Relaxed structures: bilayer PtI4

The layers stand free in vacuum.

One layer alone (16 I and 4 Pt atoms), relaxed in r2SCAN+rVV10:
20
Lattice="6.8628 0 0 0 15.6745 0 0 0 25.92" pbc="T T F"
I 5.064 8.915 13.594
I 1.632 14.597 13.594
I 1.864 10.722 13.666
I 5.295 12.79 13.666
Pt 4.046 10.797 15.183
Pt 0.615 12.715 15.183
I 3.03 1.086 15.615
I 6.461 6.751 15.615
I 6.262 2.995 15.776
I 2.831 4.842 15.776
I 6.261 10.833 16.665
I 2.83 12.679 16.665
I 3.029 8.923 16.825
I 6.46 14.588 16.825
Pt 4.047 2.96 17.257
Pt 0.615 4.878 17.257
I 5.063 1.077 18.846
I 1.864 2.885 18.774
I 5.296 4.953 18.774
I 1.632 6.76 18.846
